Relaxed crystal structures

HfMoO5 (C2/c), relaxed in HSE06:
{"group": "C2/c", "cell": {"a": 7.991, "b": 8.699, "c": 7.763, "beta": 116.95}, "sites": [["Hf", "4a", 0, 0, 0], ["Mo", "4e", 0, 0.3596, 0.25], ["O", "4e", 0, 0.9542, 0.25], ["O", "8f", 0.0162, 0.2391, 0.0777], ["O", "8f", 0.2013, 0.474, 0.3617]]}

ZrWO5 (C2/c), relaxed in HSE06:
{"group": "C2/c", "cell": {"a": 8.015, "b": 8.854, "c": 7.786, "beta": 116.54}, "sites": [["Zr", "4a", 0, 0, 0], ["W", "4e", 0, 0.356, 0.25], ["O", "4e", 0, 0.9568, 0.25], ["O", "8f", 0.0198, 0.2372, 0.0778], ["O", "8f", 0.2016, 0.4694, 0.3641]]}

TiWO5 (C2/c), relaxed in HSE06:
{"group": "C2/c", "cell": {"a": 7.464, "b": 8.76, "c": 7.22, "beta": 114.04}, "sites": [["Ti", "4a", 0, 0, 0], ["W", "4e", 0, 0.3466, 0.25], ["O", "4e", 0, 0.9623, 0.25], ["O", "8f", 0.0403, 0.2244, 0.0767], ["O", "8f", 0.2087, 0.4613, 0.3822]]}

WSiO5 (C2/c), relaxed in HSE06:
{"group": "C2/c", "cell": {"a": 6.779, "b": 8.636, "c": 6.462, "beta": 110.18}, "sites": [["Si", "4a", 0, 0, 0], ["W", "4e", 0, 0.3375, 0.25], ["O", "4e", 0, 0.9599, 0.25], ["O", "8f", 0.0664, 0.2068, 0.0769], ["O", "8f", 0.2173, 0.452, 0.4101]]}

MoSiO5 (C2/c), relaxed in HSE06:
{"group": "C2/c", "cell": {"a": 6.785, "b": 8.587, "c": 6.458, "beta": 110.62}, "sites": [["Si", "4a", 0, 0, 0], ["Mo", "4e", 0, 0.3391, 0.25], ["O", "4e", 0, 0.959, 0.25], ["O", "8f", 0.0635, 0.2079, 0.078], ["O", "8f", 0.2162, 0.4541, 0.4075]]}
